Relaxed crystal structures

EuPd3O4 (Pm-3n), relaxed in r2SCAN:
{"group": "Pm-3n", "cell": {"a": 5.843}, "sites": [["Eu", "2a", 0, 0, 0], ["Pd", "6c", 0.25, 0, 0.5], ["O", "8e", 0.25, 0.25, 0.25]]}

La4Pd3O8 (I4/mmm), relaxed in r2SCAN:
{"group": "I4/mmm", "cell": {"a": 4.139, "c": 25.697}, "sites": [["La", "4e", 0, 0, 0.4333], ["La", "4e", 0, 0, 0.2971], ["Pd", "2a", 0, 0, 0], ["Pd", "4e", 0, 0, 0.1253], ["O", "4c", 0, 0.5, 0], ["O", "8g", 0, 0.5, 0.1254], ["O", "4d", 0, 0.5, 0.25]]}

LaPdAsO (P4/nmm), relaxed in r2SCAN:
{"group": "P4/nmm", "origin": 2, "cell": {"a": 4.232, "c": 8.351}, "sites": [["La", "2c", 0.25, 0.25, 0.1374], ["Pd", "2b", 0.75, 0.25, 0.5], ["As", "2c", 0.25, 0.25, 0.6561], ["O", "2a", 0.75, 0.25, 0]]}

LaPdSbO (P4/nmm), relaxed in r2SCAN:
{"group": "P4/nmm", "origin": 2, "cell": {"a": 4.34, "c": 8.764}, "sites": [["La", "2c", 0.25, 0.25, 0.125], ["Pd", "2b", 0.75, 0.25, 0.5], ["Sb", "2c", 0.25, 0.25, 0.6682], ["O", "2a", 0.75, 0.25, 0]]}

LaPdGeO (P4/nmm), relaxed in r2SCAN:
{"group": "P4/nmm", "origin": 2, "cell": {"a": 4.21, "c": 8.543}, "sites": [["La", "2c", 0.25, 0.25, 0.1348], ["Pd", "2b", 0.75, 0.25, 0.5], ["Ge", "2c", 0.25, 0.25, 0.6521], ["O", "2a", 0.75, 0.25, 0]]}

SrLaPd2As2O2 (P4mm), relaxed in r2SCAN:
{"group": "P4mm", "cell": {"a": 4.274, "c": 8.543}, "sites": [["La", "1a", 0, 0, 0.1206], ["Sr", "1b", 0.5, 0.5, 0.8718], ["Pd", "2c", 0.5, 0, 0.5009], ["As", "1b", 0.5, 0.5, 0.3547], ["As", "1a", 0, 0, 0.6474], ["O", "2c", 0.5, 0, 0.0101]]}

BaLaPd2As2O2 (Pmma), relaxed in r2SCAN:
{"group": "Pmma", "cell": {"a": 6.082, "b": 6.22, "c": 8.859}, "sites": [["La", "2e", 0.25, 0, 0.1159], ["Ba", "2f", 0.25, 0.5, 0.8591], ["Pd", "4h", 0, 0.2475, 0.5], ["As", "2e", 0.25, 0, 0.6358], ["As", "2f", 0.25, 0.5, 0.3675], ["O", "4g", 0, 0.2277, 0]]}

LaThPd2As2O2 (P4mm), relaxed in r2SCAN:
{"group": "P4mm", "cell": {"a": 4.141, "c": 8.381}, "sites": [["La", "1a", 0, 0, 0.156], ["Th", "1b", 0.5, 0.5, 0.8587], ["Pd", "2c", 0.5, 0, 0.5033], ["As", "1b", 0.5, 0.5, 0.3343], ["As", "1a", 0, 0, 0.672], ["O", "2c", 0.5, 0, -0.0081]]}

ThPdSiO (P4/nmm), relaxed in PBEsol:
{"group": "P4/nmm", "origin": 2, "cell": {"a": 4.052, "c": 8.119}, "sites": [["Th", "2c", 0.25, 0.25, 0.1558], ["Pd", "2b", 0.75, 0.25, 0.5], ["Si", "2c", 0.25, 0.25, 0.6618], ["O", "2a", 0.75, 0.25, 0]]}

LaYPd2As2O2 (P4mm), relaxed in r2SCAN:
{"group": "P4mm", "cell": {"a": 4.156, "c": 8.211}, "sites": [["La", "1a", 0, 0, 0.148], ["Y", "1b", 0.5, 0.5, 0.8834], ["Pd", "2c", 0.5, 0, 0.5213], ["As", "1b", 0.5, 0.5, 0.3536], ["As", "1a", 0, 0, 0.6832], ["O", "2c", 0.5, 0, 0.0022]]}

LaPdAsO (P4/nmm), relaxed in r2SCAN:
{"group": "P4/nmm", "origin": 2, "cell": {"a": 4.509, "c": 7.4}, "sites": [["La", "2c", 0.25, 0.25, 0.1396], ["As", "2b", 0.75, 0.25, 0.5], ["Pd", "2c", 0.25, 0.25, 0.6331], ["O", "2a", 0.75, 0.25, 0]]}

LaPdAsO (R-3m), relaxed in r2SCAN:
{"group": "R-3m", "cell": {"a": 4.044, "c": 32.58}, "sites": [["La", "6c", 0, 0, 0.3804], ["Pd", "6c", 0, 0, 0.1931], ["As", "6c", 0, 0, 0.1157], ["O", "6c", 0, 0, 0.3066]]}
